Relaxed point defects in CaO (Fm-3m)

Each is one defect in a periodic cell, named by the atoms that it adds and removes. Nearby atoms may have rearranged, and its site needn't be the most stable one. Unless it was free, the lattice is the bulk crystal's, which may come from another functional.

Mn in place of one Ca atom (Ca26MnO27, charge +3, atomic moments summing to 2.1 μB), relaxed in r2SCAN:
54
Lattice="-7.1919 0 7.1919 0 7.1919 7.1919 -7.1919 7.1919 0" pbc="T T T"
O -7.191 7.191 2.014
Ca -4.789 2.401 2.399
O -2.386 2.389 2.38
O -4.801 4.803 2.379
Ca -2.398 4.792 2.401
O -4.802 2.388 4.802
Ca -2.399 2.399 4.783
O -7.189 4.806 4.801
Ca -4.789 4.791 4.782
O -2.386 4.802 4.804
Ca -11.996 7.191 4.805
O -9.574 7.191 4.801
Ca -7.188 7.193 4.826
O -4.802 7.191 4.803
O -7.191 9.579 4.803
O -7.19 2.022 7.188
Ca -4.809 2.378 7.187
O -9.579 4.802 7.188
Ca -7.19 4.83 7.187
O -4.801 4.802 7.187
Ca -2.378 4.813 7.189
O -12.354 7.191 7.188
Ca -9.554 7.192 7.186
O -7.19 7.192 7.187
Ca -4.827 7.192 7.189
O -2.024 7.192 7.186
O -9.578 9.582 7.187
Ca -7.189 9.554 7.188
O -4.8 9.581 7.186
O -7.19 12.36 7.186
Ca -7.19 2.383 9.572
O -7.189 4.804 9.571
Ca -11.997 7.192 9.572
O -9.577 7.192 9.571
Ca -7.191 7.191 9.55
O -4.804 7.192 9.573
Ca -2.385 7.192 9.57
O -11.994 9.581 9.571
Ca -9.59 9.592 9.592
O -7.19 9.578 9.573
Ca -11.981 11.984 9.591
O -9.577 11.996 9.573
Ca -7.189 11.999 9.57
Ca -7.19 4.809 11.994
Ca -9.573 7.191 11.994
Ca -11.982 9.591 11.974
O -9.579 9.58 11.994
Ca -7.191 9.576 11.996
O -11.993 11.994 11.994
Ca -9.59 11.983 11.976
O -7.189 7.192 12.353
Mn -7.19 7.192 14.38
Ca -9.571 9.573 14.379
Ca -12.001 12.003 14.379

Mn in place of one Ca atom (Ca26MnO27, charge +1, atomic moments summing to 3.9 μB), loosely relaxed in r2SCAN:
54
Lattice="-7.1919 0 7.1919 0 7.1919 7.1919 -7.1919 7.1919 0" pbc="T T T"
Ca -4.787 2.403 2.394
O -2.39 2.392 2.381
Ca -7.191 4.83 2.413
O -4.799 4.801 2.38
Ca -2.401 4.789 2.393
Ca -9.552 7.192 2.414
Ca -4.828 7.193 2.414
Ca -7.19 9.554 2.412
O -7.19 7.192 2.462
O -4.798 2.39 4.803
Ca -2.4 2.402 4.79
O -7.188 4.775 4.826
Ca -4.786 4.788 4.79
O -2.388 4.8 4.802
O -9.608 7.191 4.827
Ca -7.191 7.192 4.792
O -4.774 7.191 4.826
O -7.189 9.609 4.825
O -7.189 2.032 7.188
Ca -9.566 2.378 7.187
Ca -4.814 2.377 7.188
O -9.582 4.802 7.187
Ca -7.191 4.816 7.188
O -4.8 4.804 7.187
Ca -2.373 4.815 7.187
Mn -14.38 7.191 7.192
O -12.347 7.192 7.187
Ca -9.562 7.192 7.188
O -7.188 7.191 7.186
Ca -4.815 7.193 7.187
O -2.029 7.191 7.188
O -9.58 9.581 7.187
Ca -7.19 9.565 7.187
O -4.799 9.582 7.187
O -7.19 12.35 7.188
O -7.19 4.775 9.549
O -9.608 7.192 9.548
O -4.773 7.192 9.547
O -7.19 9.609 9.548
Ca -7.191 7.192 9.58
O -11.991 9.584 9.573
Ca -9.593 9.594 9.583
Ca -11.979 11.981 9.583
O -9.582 11.992 9.572
O -7.19 7.192 11.907
Ca -7.19 4.831 11.962
Ca -9.551 7.191 11.961
Ca -4.83 7.191 11.96
Ca -11.978 9.594 11.981
O -9.581 9.583 11.993
Ca -7.19 9.553 11.962
O -11.99 11.992 11.993
Ca -9.592 11.98 11.981
Ca -12.006 12.006 14.379

Mn in place of one Ca atom (Ca26MnO27, charge -1, atomic moments summing to 4.2 μB), relaxed in r2SCAN:
54
Lattice="-7.1919 0 7.1919 0 7.1919 7.1919 -7.1919 7.1919 0" pbc="T T T"
O -2.394 2.398 2.392
Ca -7.188 4.819 2.38
O -4.794 4.794 2.392
O -7.19 7.192 2.404
Ca -7.192 9.565 2.38
O -4.795 2.396 4.791
Ca -2.397 2.395 4.789
O -7.189 4.788 4.798
Ca -4.79 4.796 4.789
O -2.392 4.796 4.791
O -9.583 7.192 4.794
Ca -7.19 7.192 4.786
O -4.797 7.192 4.794
O -7.189 9.595 4.798
O -7.188 2.337 7.188
Ca -11.997 4.82 7.187
O -9.577 4.789 7.187
Ca -7.191 4.785 7.188
O -4.802 4.79 7.187
Ca -2.385 4.817 7.187
O -11.973 7.192 7.188
Ca -9.59 7.191 7.188
O -7.189 7.192 7.186
Ca -4.787 7.192 7.187
O -2.405 7.191 7.188
Ca -11.994 9.567 7.187
O -9.578 9.593 7.187
Ca -7.19 9.598 7.188
O -4.803 9.595 7.187
Ca -2.384 9.563 7.187
O -7.192 12.046 7.188
Ca -9.589 4.798 9.583
O -7.188 4.789 9.577
Ca -4.788 4.796 9.585
Ca -12.005 7.19 9.563
O -9.583 7.192 9.581
Ca -7.19 7.192 9.587
O -4.797 7.191 9.58
Ca -2.375 7.194 9.564
O -11.989 9.587 9.582
Ca -9.591 9.588 9.585
O -7.191 9.595 9.577
Ca -4.791 9.586 9.584
O -9.583 11.988 9.582
Ca -7.189 4.819 11.995
Ca -9.567 7.193 12.003
O -7.19 7.192 11.968
Ca -4.813 7.191 12.003
Ca -11.981 9.587 11.982
O -9.584 9.589 11.982
Ca -7.19 9.564 11.995
O -11.987 11.986 11.982
Ca -9.59 11.989 11.981
Mn -7.189 7.193 14.378

Mn in place of one Ca atom (Ca26MnO27, charge -3, atomic moments summing to 3.1 μB), loosely relaxed in r2SCAN:
54
Lattice="-7.1919 0 7.1919 0 7.1919 7.1919 -7.1919 7.1919 0" pbc="T T T"
Mn -7.205 7.192 0.161
O -2.402 2.403 2.399
O -4.786 4.789 2.398
O -7.189 7.192 2.382
O -4.795 2.395 4.789
Ca -2.395 2.397 4.792
Ca -9.584 4.795 4.789
O -7.189 4.8 4.788
Ca -4.791 4.794 4.792
O -2.391 4.797 4.789
O -9.582 7.19 4.787
Ca -7.19 7.192 4.776
O -4.798 7.194 4.786
O -7.188 9.583 4.787
Ca -9.552 2.366 7.192
O -7.196 2.441 7.184
Ca -4.823 2.366 7.188
O -9.586 4.799 7.182
Ca -7.187 4.791 7.182
O -4.8 4.802 7.188
Ca -2.365 4.825 7.188
O -11.946 7.185 7.185
Ca -9.592 7.195 7.182
O -7.189 7.192 7.179
Ca -4.787 7.188 7.181
O -2.432 7.199 7.185
O -9.579 9.581 7.188
Ca -7.191 9.593 7.182
O -4.793 9.585 7.182
O -7.184 11.942 7.185
Ca -4.827 12.019 7.191
Ca -7.189 2.381 9.554
Ca -9.586 4.794 9.578
O -7.193 4.804 9.58
Ca -4.793 4.795 9.581
Ca -12 7.193 9.555
O -9.579 7.189 9.579
Ca -7.188 7.192 9.584
O -4.798 7.194 9.579
Ca -2.378 7.19 9.557
O -11.979 9.594 9.583
Ca -9.586 9.588 9.582
O -7.187 9.581 9.579
Ca -4.793 9.589 9.579
O -9.593 11.98 9.584
Ca -7.192 12.004 9.555
O -7.191 7.192 11.938
Ca -7.189 4.824 12.007
Ca -9.558 7.191 12.005
Ca -4.823 7.193 12.006
Ca -11.986 9.589 11.981
O -9.586 9.588 11.98
Ca -7.189 9.56 12.006
O -11.984 11.988 11.98

Mn in place of one Ca atom (Ca26MnO27, charge -2, atomic moments summing to 3.6 μB), relaxed in r2SCAN:
54
Lattice="-7.1919 0 7.1919 0 7.1919 7.1919 -7.1919 7.1919 0" pbc="T T T"
O -2.395 2.397 2.395
Ca -7.19 4.82 2.373
O -4.792 4.795 2.394
Ca -9.564 7.192 2.377
O -7.19 7.192 2.423
Ca -4.816 7.192 2.378
Ca -7.189 9.563 2.373
O -4.793 2.397 4.791
Ca -2.392 2.396 4.789
Ca -9.581 4.797 4.793
O -7.188 4.796 4.798
Ca -4.795 4.796 4.789
O -2.395 4.794 4.792
O -9.588 7.193 4.797
Ca -7.189 7.192 4.79
O -4.791 7.19 4.798
O -7.192 9.588 4.798
Ca -4.799 9.587 4.793
Ca -9.566 2.38 7.186
O -7.19 2.394 7.188
Ca -4.813 2.378 7.188
O -9.586 4.799 7.188
Ca -7.19 4.789 7.187
O -4.793 4.796 7.186
Ca -2.375 4.813 7.188
O -11.997 7.191 7.188
Ca -9.594 7.192 7.187
O -7.19 7.192 7.187
Ca -4.786 7.191 7.187
O -2.382 7.192 7.187
O -9.587 9.588 7.186
Ca -7.189 9.594 7.187
O -4.793 9.584 7.187
O -7.189 11.989 7.188
Ca -9.584 4.795 9.583
O -7.19 4.795 9.577
Ca -4.798 4.797 9.583
O -9.589 7.192 9.576
Ca -7.19 7.192 9.585
O -4.792 7.192 9.577
O -11.982 9.59 9.584
Ca -9.581 9.586 9.583
O -7.189 9.588 9.577
Ca -4.796 9.588 9.583
O -9.589 11.985 9.584
O -7.19 7.192 11.95
Ca -7.188 4.82 12.002
Ca -9.563 7.193 11.997
Ca -4.816 7.19 11.998
O -9.59 9.59 11.978
Ca -7.192 9.564 12.002
O -11.982 11.986 11.978
Mn -7.19 7.192 14.378
Ca -12.005 12.004 14.378

Mn in place of one Ca atom (Ca63MnO64, atomic moments summing to 4.7 μB), relaxed in r2SCAN:
128
Lattice="-9.5892 0 9.5892 0 9.5892 9.5892 -9.5892 9.5892 0" pbc="T T T"
Mn 0 0 0.001
Ca -2.378 2.377 0.001
Ca -4.795 4.795 0
O -9.59 9.59 2.337
Ca -2.378 0.001 2.378
Ca -4.793 2.396 2.396
O -2.398 2.397 2.397
Ca 0 2.377 2.377
Ca -7.193 4.797 2.396
O -4.795 4.795 2.396
Ca -2.396 4.792 2.396
Ca -9.589 7.212 2.377
O -7.192 7.192 2.396
Ca -4.796 7.193 2.396
Ca -7.211 9.589 2.378
Ca -4.795 0 4.794
Ca -7.193 2.396 4.797
O -4.794 2.396 4.795
Ca -2.396 2.396 4.793
Ca -9.589 4.795 4.795
O -7.193 4.795 4.795
Ca -4.795 4.795 4.795
O -2.396 4.795 4.795
Ca 0 4.795 4.795
Ca -11.985 7.193 4.792
O -9.589 7.198 4.789
Ca -7.193 7.193 4.792
O -4.795 7.193 4.794
Ca -2.396 7.193 4.797
O -11.98 9.589 4.79
Ca -9.589 9.589 4.793
O -7.198 9.589 4.79
Ca -4.794 9.589 4.794
O -9.589 11.98 4.789
Ca -7.193 11.985 4.792
Ca -7.211 0 7.212
Ca -9.589 2.377 7.212
O -7.191 2.396 7.192
Ca -4.795 2.397 7.193
Ca -11.985 4.792 7.193
O -9.589 4.789 7.199
Ca -7.193 4.791 7.193
O -4.794 4.795 7.193
Ca -2.396 4.798 7.193
Ca -14.385 7.193 7.193
O -11.985 7.193 7.193
Ca -9.59 7.191 7.191
O -7.194 7.192 7.193
Ca -4.794 7.193 7.193
O -2.398 7.193 7.193
Ca 0 7.212 7.212
O -14.388 9.589 7.197
Ca -11.987 9.59 7.191
O -9.589 9.589 7.191
Ca -7.191 9.589 7.192
O -4.79 9.589 7.197
Ca -2.378 9.59 7.211
O -11.985 11.987 7.193
Ca -9.589 11.988 7.191
O -7.193 11.986 7.192
Ca -4.793 11.986 7.193
O -9.589 14.389 7.199
Ca -7.193 14.386 7.193
O -9.59 2.333 9.59
Ca -7.212 2.378 9.589
O -11.979 4.789 9.589
Ca -9.589 4.793 9.589
O -7.199 4.79 9.589
Ca -4.795 4.795 9.589
Ca -16.8 7.213 9.589
O -14.388 7.197 9.589
Ca -11.987 7.191 9.589
O -9.589 7.191 9.589
Ca -7.19 7.192 9.589
O -4.789 7.198 9.589
Ca -2.377 7.211 9.589
O -16.831 9.59 9.589
Ca -14.384 9.589 9.589
O -11.986 9.589 9.589
Ca -9.589 9.589 9.589
O -7.193 9.59 9.589
Ca -4.794 9.59 9.589
O -2.347 9.589 9.589
O -14.389 11.981 9.589
Ca -11.988 11.986 9.589
O -9.59 11.988 9.589
Ca -7.191 11.988 9.589
O -4.79 11.981 9.589
O -11.98 14.388 9.589
Ca -9.59 14.385 9.589
O -7.199 14.389 9.589
O -9.588 16.845 9.589
O -9.589 4.789 11.98
Ca -7.193 4.791 11.985
O -11.985 7.193 11.986
Ca -9.589 7.191 11.988
O -7.194 7.192 11.986
Ca -4.794 7.193 11.986
O -14.389 9.59 11.981
Ca -11.987 9.59 11.986
O -9.589 9.589 11.987
Ca -7.191 9.589 11.987
O -4.79 9.589 11.981
O -16.781 11.985 11.986
Ca -14.384 11.986 11.986
O -11.985 11.987 11.986
Ca -9.589 11.988 11.988
O -7.193 11.986 11.986
O -14.384 14.384 11.985
Ca -11.985 14.387 11.985
O -9.589 14.389 11.98
O -11.987 16.783 11.986
O -9.589 7.198 14.389
Ca -7.193 7.193 14.386
O -11.98 9.589 14.388
Ca -9.589 9.589 14.385
O -7.198 9.589 14.389
O -14.384 11.985 14.384
Ca -11.985 11.985 14.386
O -9.589 11.98 14.389
O -16.782 14.384 14.384
Ca -14.384 14.384 14.384
O -11.985 14.384 14.384
O -14.384 16.782 14.384
O -9.589 9.589 16.841
O -11.986 11.986 16.782
O -14.384 14.384 16.782
O -16.781 16.782 16.781

Mn in place of one Ca atom (Ca63MnO64, charge +2, atomic moments summing to 2.9 μB), relaxed in r2SCAN:
128
Lattice="-9.5892 0 9.5892 0 9.5892 9.5892 -9.5892 9.5892 0" pbc="T T T"
Mn 0 0 0.001
Ca -2.384 2.384 0
Ca -4.795 4.794 0
Ca -7.205 7.205 0
O -9.589 9.589 2.012
Ca -2.384 0 2.384
Ca -4.791 2.401 2.401
O -2.384 2.384 2.384
Ca 0 2.384 2.384
Ca -7.188 4.798 2.401
O -4.795 4.795 2.389
Ca -2.401 4.791 2.401
Ca -9.589 7.205 2.383
O -7.205 7.205 2.384
Ca -4.798 7.188 2.401
Ca -7.206 9.589 2.383
Ca -4.795 0 4.795
Ca -7.188 2.4 4.798
O -4.795 2.389 4.795
Ca -2.401 2.401 4.792
Ca -9.589 4.794 4.795
O -7.201 4.795 4.795
Ca -4.795 4.795 4.795
O -2.389 4.795 4.795
Ca 0 4.794 4.795
O -9.589 7.219 4.77
Ca -7.188 7.189 4.791
O -4.795 7.201 4.795
Ca -2.401 7.188 4.798
O -11.959 9.59 4.771
O -7.219 9.589 4.77
Ca -4.794 9.589 4.795
O -9.59 11.959 4.771
Ca -9.589 9.589 4.864
Ca -7.206 0 7.206
Ca -9.589 2.383 7.206
O -7.205 2.383 7.206
Ca -4.798 2.4 7.189
O -9.589 4.77 7.219
Ca -7.189 4.791 7.189
O -4.794 4.795 7.201
Ca -2.4 4.798 7.189
O -11.983 7.195 7.195
Ca -9.589 7.189 7.189
O -7.195 7.195 7.195
Ca -4.791 7.189 7.189
O -2.383 7.205 7.206
Ca 0 7.206 7.206
O -14.407 9.589 7.219
Ca -11.99 9.589 7.189
O -9.589 9.589 7.187
Ca -7.188 9.589 7.189
O -4.77 9.589 7.219
Ca -2.383 9.589 7.206
O -11.984 11.983 7.195
Ca -9.589 11.99 7.189
O -7.195 11.983 7.195
O -9.589 14.407 7.219
O -9.589 2.012 9.589
Ca -7.206 2.383 9.589
O -11.959 4.771 9.59
O -7.219 4.77 9.589
Ca -4.795 4.794 9.589
Ca -9.589 4.863 9.59
O -14.407 7.219 9.589
Ca -11.99 7.189 9.589
O -9.589 7.186 9.589
Ca -7.189 7.189 9.589
O -4.77 7.219 9.589
Ca -2.383 7.206 9.589
O -17.164 9.589 9.589
Ca -14.316 9.589 9.589
O -11.992 9.589 9.589
Ca -9.589 9.589 9.59
O -7.186 9.589 9.59
Ca -4.863 9.589 9.589
O -2.013 9.589 9.589
O -14.408 11.959 9.589
Ca -11.99 11.989 9.59
O -9.589 11.992 9.589
Ca -7.189 11.99 9.589
O -4.771 11.959 9.59
Ca -9.589 14.316 9.589
O -11.959 14.408 9.589
O -7.219 14.407 9.589
O -9.589 17.165 9.589
O -9.59 4.771 11.96
O -11.983 7.195 11.984
Ca -9.589 7.189 11.99
O -7.195 7.195 11.983
O -14.408 9.589 11.959
Ca -11.99 9.589 11.99
O -9.589 9.589 11.993
Ca -7.189 9.589 11.99
O -4.771 9.59 11.96
O -16.795 11.973 11.973
Ca -14.387 11.99 11.99
O -11.983 11.983 11.984
Ca -9.589 11.989 11.99
O -7.195 11.983 11.983
Ca -16.778 14.38 11.99
O -14.384 14.384 11.978
Ca -11.99 14.387 11.99
O -9.589 14.408 11.959
Ca -14.38 16.778 11.99
O -11.973 16.795 11.973
Ca -9.589 9.589 14.316
O -9.589 7.219 14.407
O -11.959 9.589 14.408
O -7.219 9.589 14.407
Ca -16.778 11.99 14.381
O -14.384 11.977 14.384
Ca -11.99 11.99 14.387
O -9.589 11.959 14.408
O -16.79 14.383 14.384
Ca -14.384 14.383 14.384
O -11.978 14.384 14.384
Ca -16.778 16.777 14.387
O -14.384 16.789 14.384
Ca -11.99 16.778 14.381
Ca -14.38 11.99 16.778
O -11.973 11.973 16.795
Ca -16.777 14.387 16.778
O -14.384 14.383 16.79
Ca -11.99 14.38 16.778
O -16.795 16.794 16.795
Ca -14.387 16.778 16.778
O -9.589 9.589 17.164

Mn in place of one Ca atom (Ca26MnO27, charge +1, atomic moments summing to 3.9 μB), relaxed in HSE06:
54
Lattice="-7.1919 0 7.1919 0 7.1919 7.1919 -7.1919 7.1919 0" pbc="T T T"
Ca -4.785 2.405 2.393
O -2.389 2.391 2.383
Ca -7.19 4.833 2.412
O -4.798 4.801 2.383
Ca -2.402 4.787 2.392
Ca -9.548 7.192 2.411
Ca -4.831 7.192 2.411
Ca -7.19 9.551 2.411
O -7.19 7.192 2.458
O -4.798 2.39 4.801
Ca -2.401 2.404 4.791
O -7.189 4.775 4.827
Ca -4.785 4.787 4.791
O -2.389 4.8 4.8
O -9.607 7.191 4.827
Ca -7.19 7.192 4.798
O -4.774 7.191 4.827
O -7.189 9.609 4.827
Mn -7.189 -0.001 7.19
O -7.189 2.031 7.187
Ca -4.816 2.375 7.188
O -9.581 4.802 7.187
Ca -7.191 4.828 7.187
O -4.801 4.803 7.187
Ca -2.373 4.818 7.187
O -12.35 7.193 7.187
Ca -9.551 7.192 7.187
O -7.189 7.191 7.186
Ca -4.826 7.193 7.187
O -2.028 7.191 7.188
O -9.58 9.581 7.187
Ca -7.19 9.554 7.187
O -4.8 9.582 7.187
O -7.191 12.352 7.188
O -7.19 4.775 9.547
O -9.607 7.192 9.547
O -4.773 7.192 9.547
O -7.189 9.609 9.547
Ca -7.19 7.192 9.575
O -11.99 9.583 9.575
Ca -9.593 9.596 9.583
Ca -11.978 11.98 9.583
O -9.581 11.993 9.574
O -7.19 7.192 11.912
Ca -7.189 4.834 11.963
Ca -9.548 7.192 11.964
Ca -4.833 7.191 11.963
Ca -11.977 9.596 11.982
O -9.581 9.583 11.992
Ca -7.19 9.55 11.963
O -11.99 11.992 11.992
Ca -9.594 11.979 11.982
Ca -9.565 9.567 14.379
Ca -12.007 12.009 14.379

Mn in place of one Ca atom (Ca26MnO27, atomic moments summing to 4.8 μB), loosely relaxed in HSE06:
54
Lattice="-7.1919 0 7.1919 0 7.1919 7.1919 -7.1919 7.1919 0" pbc="T T T"
O -7.19 7.192 2.335
Ca -4.792 2.4 2.396
O -2.392 2.393 2.388
Ca -7.189 4.809 2.38
O -4.795 4.798 2.389
Ca -2.396 4.792 2.395
O -4.797 2.396 4.795
Ca -2.398 2.396 4.786
O -7.187 4.798 4.795
Ca -4.788 4.795 4.787
O -2.389 4.795 4.793
O -9.581 7.191 4.795
Ca -7.19 7.192 4.792
O -4.799 7.192 4.791
Ca -2.386 7.191 4.804
O -7.191 9.585 4.795
O -7.188 2.331 7.188
Ca -9.572 2.385 7.186
O -9.585 4.799 7.187
Ca -7.193 4.796 7.187
O -4.801 4.791 7.187
Ca -2.387 4.815 7.186
O -12.028 7.187 7.185
Ca -9.587 7.197 7.189
O -7.189 7.191 7.187
Ca -4.791 7.187 7.185
O -2.351 7.196 7.189
Ca -11.993 9.569 7.188
O -9.58 9.593 7.186
Ca -7.188 9.587 7.188
O -4.795 9.584 7.188
O -7.192 12.052 7.187
Ca -7.19 2.383 9.572
O -7.19 4.798 9.58
Ca -4.791 4.797 9.587
Ca -11.994 7.194 9.57
O -9.581 7.189 9.583
Ca -7.19 7.192 9.582
O -4.799 7.194 9.579
Ca -2.386 7.189 9.574
O -11.988 9.59 9.581
Ca -9.589 9.587 9.586
O -7.19 9.586 9.58
O -9.583 11.986 9.58
Ca -7.187 4.809 11.995
O -7.19 7.192 12.039
Ca -4.802 7.192 11.992
Ca -11.985 9.59 11.98
O -9.585 9.587 11.984
Ca -7.192 9.575 11.996
O -11.985 11.989 11.985
Ca -9.585 11.985 11.979
Mn -7.19 7.191 14.38
Ca -12 11.998 14.379

Mn in place of one Ca atom (Ca26MnO27, charge -1, atomic moments summing to 4.3 μB), loosely relaxed in HSE06:
54
Lattice="-7.1919 0 7.1919 0 7.1919 7.1919 -7.1919 7.1919 0" pbc="T T T"
O -2.396 2.396 2.394
Ca -7.192 4.818 2.377
O -4.791 4.795 2.393
O -7.19 7.192 2.391
Ca -7.187 9.565 2.377
O -4.789 2.399 4.791
Ca -9.583 4.798 4.792
O -7.189 4.789 4.795
Ca -4.797 4.799 4.79
O -2.399 4.793 4.791
O -9.586 7.192 4.792
Ca -7.188 7.192 4.791
O -4.791 7.192 4.792
Ca -9.584 9.585 4.79
O -7.192 9.594 4.796
Ca -4.799 9.586 4.792
O -7.192 2.333 7.187
Ca -12 4.817 7.187
O -9.58 4.791 7.188
Ca -7.186 4.792 7.186
O -4.792 4.786 7.187
Ca -2.374 4.822 7.188
O -11.987 7.188 7.187
Ca -9.587 7.194 7.186
O -7.192 7.192 7.188
Ca -4.797 7.189 7.186
O -2.395 7.196 7.186
Ca -12.005 9.562 7.188
O -9.586 9.597 7.187
Ca -7.191 9.591 7.186
O -4.797 9.593 7.188
O -7.187 12.049 7.186
Ca -9.585 4.796 9.585
O -7.192 4.789 9.577
Ca -4.8 4.8 9.584
Ca -12.008 7.194 9.564
O -9.587 7.19 9.58
Ca -7.189 7.192 9.587
O -4.792 7.194 9.58
O -11.978 9.592 9.585
Ca -9.58 9.583 9.584
O -7.188 9.594 9.577
Ca -4.795 9.587 9.584
O -9.594 11.983 9.585
Ca -9.564 14.381 9.564
Ca -7.19 4.819 11.995
Ca -9.563 7.191 12
O -7.189 7.192 11.986
Ca -4.815 7.192 12.001
O -9.591 9.59 11.98
Ca -7.19 9.565 11.995
O -11.98 11.986 11.98
Mn -7.191 7.192 14.381
Ca -9.571 9.567 14.379

Mn in place of one Ca atom (Ca26MnO27, charge -2, atomic moments summing to 3.9 μB), relaxed in HSE06:
54
Lattice="-7.1919 0 7.1919 0 7.1919 7.1919 -7.1919 7.1919 0" pbc="T T T"
O -2.399 2.4 2.396
Ca -0.002 2.369 2.369
Ca -7.186 4.824 2.369
O -4.789 4.791 2.396
Ca -9.559 7.195 2.375
O -7.189 7.192 2.402
Ca -4.819 7.188 2.373
O -4.788 2.399 4.79
O -7.192 4.793 4.794
Ca -4.798 4.796 4.79
O -2.398 4.793 4.789
O -9.592 7.192 4.796
Ca -7.19 7.191 4.785
O -4.788 7.192 4.794
Ca -9.581 9.587 4.789
O -7.187 9.59 4.794
Ca -9.561 2.373 7.189
O -7.191 2.386 7.186
Ca -4.818 2.376 7.186
O -9.59 4.795 7.185
Ca -7.19 4.79 7.187
O -4.788 4.795 7.189
Ca -2.369 4.815 7.185
O -12.015 7.194 7.186
Ca -9.594 7.19 7.188
O -7.189 7.192 7.187
Ca -4.785 7.193 7.186
O -2.365 7.189 7.188
O -9.591 9.588 7.188
Ca -7.19 9.594 7.187
O -4.79 9.588 7.186
O -7.189 11.997 7.187
Ca -9.582 4.797 9.583
O -7.187 4.793 9.58
O -9.591 7.194 9.58
Ca -7.189 7.192 9.59
O -4.787 7.189 9.579
O -11.986 9.588 9.582
Ca -9.587 9.59 9.588
O -7.193 9.591 9.579
Ca -4.798 9.586 9.584
Ca -11.984 11.985 9.589
O -9.586 11.987 9.581
Ca -7.191 4.823 12.004
Ca -9.56 7.192 12.001
O -7.19 7.192 11.974
Ca -4.82 7.192 11.999
Ca -11.984 9.589 11.98
O -9.586 9.59 11.981
Ca -7.188 9.56 12.004
O -11.986 11.986 11.982
Ca -9.587 11.986 11.979
Mn -7.19 7.192 14.38
Ca -12.01 12.011 14.381
